Relaxed structures: amorphous In55Ge21Sn14W10 oxide

A learned potential made each cell by melting and quenching, and DFT then relaxed it at 0 K.

A cell of the glass, with its volume free (Ge7In20O66Sn5W4), relaxed in r2SCAN+rVV10:
102
Lattice="11.2275 0 0 0 11.2275 0 0 0 11.2275" pbc="T T T"
O 9.487 4.924 0.046
O 0.256 8.185 0.017
In 5.536 10.053 0.039
O 3.853 0.133 0.211
O 2.119 6.067 0.157
In 5.947 3.895 0.25
In 8.623 9.025 0.384
O 1.489 1.144 0.562
In 1.869 9.829 0.571
W 3.191 1.7 0.884
Ge 0.805 6.895 1.007
In 3.912 6.964 1.01
In 10.677 0.654 1.238
O 5.064 2.388 1.366
O 2.487 3.511 1.392
O 7.296 4.77 1.619
O 8.967 7.124 1.639
W 8.999 5.281 1.804
O 11.166 5.705 1.919
O 5.999 10.998 1.984
O 1.957 7.706 2.1
O 0.834 10.319 2.261
O 8.826 0.911 2.424
O 9.819 3.746 2.508
O 4.861 7.839 2.534
O 8.436 9.464 2.484
In 0.839 3.816 2.561
O 3.217 1.191 2.707
Ge 7.568 10.947 2.789
O 0.229 1.762 2.958
In 5.261 1.385 3.269
O 8.747 5.69 3.804
In 1.113 8.586 3.802
In 1.615 0.391 3.9
In 8.84 7.908 3.85
In 9.645 2.141 4.018
O 5.544 5.529 4.105
Ge 5.334 7.222 4.071
O 2.934 9.933 4.193
O 6.788 0.068 4.364
O 1.169 4.559 4.413
O 4.972 2.971 4.478
O 10.72 7.408 4.543
O 6.856 8.051 4.479
O 7.756 2.749 4.626
O 0.276 10.21 4.879
In 7.164 4.694 4.995
In 10.36 5.382 5.292
O 2.168 7.751 5.462
O 1.849 1.476 5.648
O 4.677 7.922 5.581
O 9.48 0.748 5.739
O 10.554 3.24 5.65
Ge 3.391 9.216 5.728
O 8.602 9.18 5.692
In 7.421 1.242 6.052
Sn 1.429 3.475 6.129
Ge 4.783 3.187 6.191
Sn 6.609 9.142 6.241
Sn 10.199 10.106 6.309
O 4.83 10.212 6.383
O 8.538 5.181 6.538
O 3.296 3.876 6.642
O 5.405 1.593 6.717
O 6.121 4.159 6.879
O 0.557 5.385 6.854
Sn 1.198 7.219 7.094
O 2.388 9.712 7.155
In 10.151 2.131 7.421
O 6.995 10.837 7.391
O 10.917 8.506 7.467
In 1.61 0.476 7.59
O 6.651 7.904 7.764
O 8.133 2.149 7.909
O 0.901 2.465 7.889
O 10.739 11.161 7.967
W 5.177 0.225 8.12
Sn 7.762 4.31 8.242
O 3.502 0.78 8.289
O 9.804 3.972 8.715
O 2.175 7.271 8.746
O 2.633 4.762 8.933
In 3.135 8.981 9.092
O 5.008 9.852 9.095
Ge 7.357 7.585 9.323
O 7.282 5.843 9.427
In 10.864 9.367 9.447
O 5.885 1.127 9.456
O 8.979 8.276 9.641
O 1.567 10.221 9.746
In 7.946 1.313 10.013
O 7.284 3.326 10.069
Ge 10.282 3.655 10.35
O 3.525 2.735 10.48
W 2.58 4.356 10.572
O 0.759 3.855 10.713
O 9.832 2.023 10.855
O 6.63 8.166 10.887
O 7.487 10.795 10.974
O 10.148 10.423 11.129
O 4.358 5.175 11.225
O 3.665 8.757 11.214

A cell of the glass, with its volume free (Ge8In20O65Sn5W3), relaxed in r2SCAN+rVV10:
101
Lattice="11.0475 0 0 0 11.0475 0 0 0 11.0475" pbc="T T T"
Ge 0.871 8.728 0.347
O 4.562 6.415 0.531
O 2.315 7.796 0.541
O 7.349 10.252 0.478
Sn 7.327 3.791 0.585
Ge 5.675 9.635 0.64
O 2.987 2.849 0.727
In 9.747 6.214 0.776
Sn 3.678 4.695 1.002
In 8.513 0.846 1.208
O 5.428 3.632 1.336
O 7.662 5.686 1.278
O 6.385 8.077 1.281
O 0.7 1.461 1.44
In 4.563 1.699 1.56
O 0.47 9.779 1.648
O 4.432 9.726 1.893
O 8.378 2.868 1.985
O 10.644 5.029 2.217
O 9.062 7.68 2.168
In 3.765 7.603 2.278
O 2.709 5.723 2.385
Sn 7.246 7.118 2.881
O 3.065 1.055 2.991
O 5.831 0.807 3.113
W 1.305 1.768 3.062
In 10.337 9.013 3.102
O 9.059 11.024 3.073
O 5.359 6.48 3.268
O 1.712 3.476 3.362
In 9.212 4.125 3.532
Sn 1.063 5.497 3.542
O 10.468 2.337 3.648
O 0.588 7.431 3.671
O 3.029 8.663 3.908
In 4.164 10.4 3.857
O 5.192 3.301 4.103
O 7.151 8.701 4.121
O 7.797 5.543 4.199
O 0.973 0.429 4.339
Ge 9.362 1.147 4.34
Ge 6.226 1.952 4.407
O 7.977 2.282 4.628
In 5.727 5.164 4.844
O 10.588 4.952 5.042
O 9.9 9.202 5.063
O 2.252 5.763 5.21
In 1.757 7.962 5.364
Ge 8.225 9.092 5.423
O 4.693 9.858 5.706
O 9.992 0.79 5.913
O 5.733 1.283 5.986
O 0.988 2.533 5.957
O 5.714 6.786 6.188
O 7.598 10.592 6.176
W 1.106 0.756 6.334
O 1.278 9.86 6.361
In 9.672 6.183 6.517
O 5.762 3.976 6.648
In 1.299 4.515 6.564
O 8.268 7.77 6.61
O 2.874 0.915 6.653
Ge 5.84 10.581 6.759
O 0.446 7.169 6.891
In 4.32 2.418 7.084
O 7.846 5.621 7.588
O 2.854 3.716 7.734
W 6.589 7.26 7.65
O 6.174 8.995 7.659
In 9.144 0.532 7.78
O 10.715 4.806 7.926
O 0.301 0.779 7.996
In 0.583 8.841 8.124
O 5 0.192 8.246
Sn 6.958 3.94 8.222
O 8.718 2.813 8.34
O 9.735 9.617 8.275
O 2.709 8.401 8.408
O 5.616 2.512 8.84
O 5.32 6.582 8.802
O 7.468 0.074 8.878
Ge 10.041 3.766 9.166
In 3.429 10.238 9.281
O 7.716 7.653 9.44
O 2.557 1.046 9.724
Ge 6.193 1.016 9.65
In 2.417 3.14 9.682
O 0.308 2.829 9.829
In 3.408 7.062 9.832
O 6.585 4.687 10.021
In 8.668 9.414 10.032
O 1.215 9.813 10.017
O 2.697 5.11 10.283
O 4.796 8.939 10.292
In 0.579 0.765 10.385
O 9.258 4.556 10.526
O 9.702 0.171 10.704
O 10.526 7.821 10.704
In 6.455 6.693 10.752
O 7.261 1.928 10.85
O 5.083 0.411 10.97

A cell of the glass, with its volume free (Ge7In20O66Sn5W4), relaxed in r2SCAN+rVV10:
102
Lattice="11.0012 0 0 0 11.0012 0 0 0 11.0012" pbc="T T T"
O 2.655 0.167 0.069
W 5.897 1.85 0.051
O 4.148 5.8 0.189
Sn 0.242 3.971 0.549
O 5.899 3.538 0.595
O 0.417 10.42 0.684
In 2.24 6.651 0.942
Sn 5.638 9.014 0.884
O 7.464 1.32 0.995
In 9.256 10.54 1.046
O 1.105 2.279 1.098
O 4.738 1.217 1.33
Ge 2.103 9.84 1.353
O 9.551 4.132 1.624
In 5.017 5.278 1.997
O 3.964 9.391 2.008
O 7.084 9.901 1.998
O 0.891 5.446 2.054
In 2.934 1.978 2.344
O 3.306 4.027 2.324
O 9.536 8.744 2.285
O 9.828 0.956 2.444
In 8.561 2.548 2.446
O 5.837 7.541 2.41
O 1.357 8.464 2.378
O 2.087 0.085 2.697
O 3.416 6.583 2.828
In 5.977 0.504 2.944
In 10.061 5.502 3.217
In 7.729 8.231 3.27
O 8.078 6.144 3.353
Ge 10.93 8.689 3.398
O 6.106 4.358 3.523
In 0.39 0.9 3.775
O 7.399 1.627 3.838
Sn 2.26 4.988 3.791
Sn 4.265 8.25 3.774
O 4.625 1.909 3.864
O 1.838 2.382 4.167
O 10.613 7.249 4.331
O 5.539 10.043 4.362
O 8.837 3.901 4.48
O 0.42 4.57 4.451
O 10.778 10.024 4.515
Ge 7.414 5.001 4.62
Ge 5.079 3.295 4.846
O 2.862 8.996 4.93
O 3.912 4.629 4.998
O 2.219 6.429 5.221
O 7.882 8.692 5.227
O 5.274 7.321 5.336
O 10.174 1.599 5.498
In 8.133 2 5.726
O 6.59 3.642 5.823
Ge 5.591 10.747 6.003
In 2.557 1.965 6.086
In 10.608 3.657 6.103
O 7.417 6.023 6.064
O 1.471 0.247 6.24
In 0.528 6.92 6.268
Ge 6.841 7.812 6.329
O 3.926 0.118 6.35
O 4.416 2.62 6.421
Ge 2.59 9.836 6.441
In 3.737 6.18 6.6
O 6.624 0.984 6.658
In 10.574 10.515 6.694
O 1.014 8.858 6.902
O 1.438 3.442 7.016
O 10.21 5.544 6.994
O 6.043 9.387 7.028
O 8.83 3.272 7.514
O 9.472 9.061 7.683
O 9.497 0.853 7.946
In 5.622 3.144 7.937
In 8.393 5.452 7.991
O 1.935 6.506 7.984
O 4.852 7.191 8.028
O 7.524 7.532 8.001
O 3.221 9.407 8.097
O 4.034 4.661 8.353
In 1.939 4.455 8.719
O 6.651 4.703 8.916
In 5.147 9.198 8.876
In 1.636 8.427 9.01
O 0.884 10.732 8.966
W 9.166 2.159 9.123
W 9.075 8.24 9.262
O 4.94 1.98 9.52
O 1.557 2.363 9.543
Sn 5.214 5.964 9.527
O 7.454 2.025 9.598
O 10.063 3.65 9.803
O 8.839 6.498 9.779
O 10.782 8.16 9.82
W 1.091 0.814 10.363
O 5.865 7.761 10.365
O 10.078 1.175 10.473
O 1.348 5.249 10.518
O 8.403 9.423 10.453
O 5.6 10.471 10.485
O 2.466 8.487 11

A cell of the glass, with its volume free (Ge8In18O62Sn5W3), relaxed in r2SCAN+rVV10:
96
Lattice="10.8491 0 0 0 10.8491 0 0 0 10.8491" pbc="T T T"
O 5.627 9.177 0.102
In 5.513 7.143 0.178
O 8.677 10.809 0.232
O 5.819 3.214 0.258
O 1.358 4.688 0.267
In 1.269 9.546 0.314
Ge 2.143 6.263 0.527
In 3.846 3.334 0.989
O 9.368 3.018 1.312
O 1.337 7.54 1.447
In 4.719 10.651 1.485
In 7.237 3.518 1.696
O 3.28 5.337 1.72
Ge 9.509 6.224 1.651
O 2.939 9.681 1.733
In 8.881 9.859 2.092
O 8.073 5.318 2.24
O 5.683 6.783 2.183
O 8.832 7.787 2.171
O 4.071 1.705 2.263
O 0.264 9.807 2.265
O 10.78 5.349 2.537
Ge 10.475 3.605 2.572
O 1.016 2.579 2.691
O 5.178 4.161 2.83
O 6.38 10.023 2.762
O 6.859 2.055 3.117
O 9.26 0.644 3.222
Sn 1.851 8.765 3.17
W 4.28 5.915 3.308
In 0.5 0.738 3.47
O 3.365 7.477 3.498
In 7.386 6.843 3.555
Sn 5.018 2.453 3.957
O 9.532 3.428 4.081
O 2.059 10.492 4.343
O 4.88 0.467 4.537
O 3.345 5.04 4.534
O 5.655 6.271 4.599
O 0.687 7.94 4.585
O 7.709 8.743 4.554
W 6.297 10.041 4.631
In 8.309 1.857 4.68
O 8.918 6.399 4.962
O 3.427 2.468 5.351
O 6.39 3.134 5.424
O 10.462 0.905 5.5
O 7.308 0.283 5.629
O 0.951 5.253 5.626
O 5.193 8.977 5.558
In 9.799 4.745 5.657
In 3.188 0.422 5.896
Ge 1.141 6.998 5.964
In 8.831 8.027 6.248
In 2.716 4.158 6.336
In 5.022 7.042 6.452
O 2.767 7.215 6.635
O 9.356 3.091 6.812
O 7.081 6.906 6.944
Ge 5.834 3.702 7
O 4.632 4.993 6.967
O 1.147 9.739 7.012
W 0.048 0.248 7.118
O 10.709 7.295 7.185
O 9.292 9.801 7.184
O 1.453 1.44 7.521
O 3.921 0.01 7.733
O 5.173 2.425 7.94
O 7.223 4.353 7.896
O 1.899 4.772 8.099
O 9.233 5.458 8.374
O 4.909 8.007 8.357
Ge 9.038 3.62 8.459
Ge 7.476 6.167 8.493
O 9.946 0.687 8.692
In 2.838 7.68 8.676
O 6.864 10.708 8.82
O 8.367 7.854 8.902
Sn 5.023 9.864 9.131
Sn 8.699 9.928 9.206
In 2.641 0.882 9.28
O 10.681 3.274 9.346
Sn 10.261 7.119 9.257
Ge 1.473 3.939 9.532
In 6.269 1.894 9.566
O 8.259 2.585 9.651
O 1.288 6.873 9.73
O 2.82 9.527 9.674
O 10.438 9.017 9.921
O 2.823 2.869 9.998
O 6.685 5.894 9.987
O 4.619 0.693 10.335
O 3.609 6.634 10.413
O 1.072 0.749 10.734
In 10.031 1.639 10.683
O 9.664 6.062 10.823

A cell of the glass, with its volume free (Ge7In20O66Sn5W4), relaxed in r2SCAN+rVV10:
102
Lattice="11.0827 0 0 0 11.0827 0 0 0 11.0827" pbc="T T T"
O 7.648 0.296 0.03
O 8.808 2.837 0.097
O 0.282 4.18 0.145
O 10.295 6.9 0.274
O 8.464 8.829 0.285
O 4.588 6.603 0.596
In 8.276 6.743 0.582
Sn 7.068 2.142 0.748
O 5.17 1.442 0.819
W 3.076 7.64 0.834
O 1.543 8.956 0.996
In 10.553 8.78 1.118
O 1.036 1.124 1.234
Ge 7.493 10.009 1.168
Sn 9.992 3.746 1.488
O 5.984 4.009 1.453
O 5.935 9.464 1.546
O 2.397 3.722 1.56
Sn 4.195 2.959 1.663
O 8.493 4.979 1.731
O 1.779 6.543 1.904
O 8.612 10.473 2.471
O 9.99 1.982 2.592
Ge 1.596 4.945 2.576
O 7.553 7.292 2.589
O 3.682 8.028 2.615
O 7.324 1.821 2.71
W 0.672 1.057 2.98
O 11.052 4.519 2.974
In 7.039 5.181 3.19
O 10.152 8.316 3.191
In 5.703 8.512 3.371
O 1.352 10.523 3.357
Ge 8.68 0.875 3.45
O 4.55 2.75 3.544
O 1.747 2.184 3.763
O 5.352 6.204 3.995
O 2.521 5.069 4.065
Ge 8.709 7.687 4.069
O 5.502 10.76 4.067
O 10.282 0.349 4.243
In 2.885 7.196 4.424
O 7.691 3.726 4.6
In 6.232 2.203 4.734
O 8.494 6.009 4.681
O 7.418 8.732 4.739
In 0.068 9.539 4.763
O 7.931 0.931 5.088
In 3.262 3.272 5.117
O 4.266 8.759 5.076
O 1.396 8.151 5.49
W 4.633 10.54 5.624
Ge 5.176 5.721 5.711
O 9.741 8.231 5.725
O 4.613 1.349 5.79
O 5.169 3.975 5.834
Ge 8.826 4.492 5.807
O 9.828 3.012 6.185
O 10.454 5.442 6.221
O 3.513 6.077 6.206
O 2.844 10.688 6.243
O 1.799 2.695 6.399
O 6.305 6.802 6.487
In 9.448 0.914 6.614
O 0.285 10.948 6.665
In 7.513 8.867 6.882
Ge 10.212 7.024 6.974
O 5.739 10.106 6.992
O 7.792 4.556 7.342
In 1.733 9.016 7.38
Sn 1.87 0.988 7.482
In 0.319 3.787 7.459
O 8.768 10.26 7.681
O 8.712 7.234 7.853
O 0.445 7.408 8.085
O 3.461 8.134 8.055
O 3.767 1.948 8.272
In 3.188 6.136 8.339
Sn 6.982 6.253 8.284
O 8.974 1.651 8.542
O 5.128 5.508 8.732
O 0.8 2.069 8.824
O 1.793 4.7 8.766
O 10.129 4.788 8.826
O 2.122 10.516 8.786
O 6.601 8.177 8.87
In 4.838 9.14 9.148
In 8.53 3.54 9.154
O 5.281 0.038 9.55
In 9.137 10.951 9.602
W 4.636 1.664 9.792
O 6.291 2.694 9.881
In 0.35 5.978 9.947
O 7.469 5.491 10.136
In 1.811 3.109 10.361
O 2.288 6.757 10.414
O 3.947 3.504 10.65
O 2.993 1.258 10.689
In 5.446 4.979 10.691
O 10.716 10.318 10.722
In 1.738 10.624 10.832
O 3.691 9.092 10.928

A cell of the glass, with its volume free (Ge8In20O65Sn5W3), relaxed in r2SCAN+rVV10:
101
Lattice="11.1704 0 0 0 11.1704 0 0 0 11.1704" pbc="T T T"
O 4.178 8.606 0.04
O 1.769 10.913 0.065
O 1.198 5.387 0.165
O 5.415 5.761 0.676
O 7.279 1.709 0.921
O 1.228 8.357 0.918
In 8.771 6.208 1.025
O 7.245 10.007 1.035
In 9.367 1.876 1.146
Ge 4.546 7.234 1.088
O 2.989 2.817 1.24
In 5.044 10.195 1.213
Sn 0.977 2.919 1.589
O 10.312 3.685 1.698
O 11.155 1.107 1.803
O 3.245 6.288 1.84
In 0.684 10.259 1.794
Sn 1.25 6.582 1.853
O 9.717 9.673 1.892
In 4.41 4.354 1.972
O 5.321 0.81 2.31
O 10.46 6.488 2.265
O 5.255 8.321 2.261
O 3.175 10.419 2.325
O 7.888 7.464 2.516
O 6.242 3.511 2.748
Ge 6.69 1.802 2.785
In 3.401 1.225 3.038
O 1.334 4.638 3.007
O 8.455 1.854 3.083
O 8.306 4.955 3.099
Ge 8.905 8.743 3.126
O 1.513 2.099 3.548
In 10.356 4.724 3.547
O 5.327 5.728 3.59
O 3.932 3.235 3.691
O 1.505 7.567 3.732
O 0.899 10.305 3.863
In 6.128 7.886 4.064
W 6.885 4.96 4.177
In 2.738 9.433 4.224
O 7.612 9.488 4.161
O 6.585 1.238 4.613
O 9.948 8.467 4.578
Sn 2.333 3.636 4.731
In 0.386 0.879 4.9
O 4.628 9.011 4.916
O 3.466 0.339 5.01
Ge 0.246 7.508 4.981
Sn 8.511 2.006 5.113
O 10.085 3.261 5.07
O 7.204 6.42 5.188
O 9.594 0.348 5.256
O 10.7 5.934 5.298
O 7.065 3.654 5.437
In 5.453 10.848 5.494
O 2.039 5.108 5.999
In 8.631 9.793 6.031
O 1.248 2.521 6.143
O 1.144 8.282 6.299
O 3.943 3.026 6.384
O 1.198 11.003 6.582
In 0.091 4.431 6.771
O 6.744 9.888 6.83
In 2.872 1.191 6.927
O 7.953 1.72 7.033
O 4.092 6.869 6.982
In 5.952 2.584 7.13
In 3.766 4.893 7.299
Ge 0.45 9.593 7.309
O 4.983 0.725 7.394
O 9.935 9.294 7.451
O 9.507 3.765 7.868
O 5.685 4.356 8.122
O 10.405 1.118 8.387
O 0.375 5.557 8.48
Ge 4.227 7.59 8.537
W 9.015 2.259 8.637
O 3.991 9.337 8.613
In 5.816 10.393 8.671
O 2.393 1.231 8.926
O 0.897 9.832 9
O 7.094 1.93 9.21
O 2.901 4.459 9.221
O 5.642 7.118 9.408
O 2.615 7.148 9.456
O 7.69 10.061 9.581
Ge 1.614 5.628 9.655
Sn 0.63 0.609 9.848
In 6.258 5.201 9.924
In 3.044 2.647 10.281
O 9.315 2.58 10.343
In 2.299 9.066 10.382
O 5.258 0.269 10.546
Ge 6.191 1.77 10.721
O 0.905 2.461 10.722
O 5.102 3.144 10.78
O 8.028 4.973 10.841
O 9.949 11.034 10.851
O 9.036 8.017 10.958
W 8.618 9.735 11.083
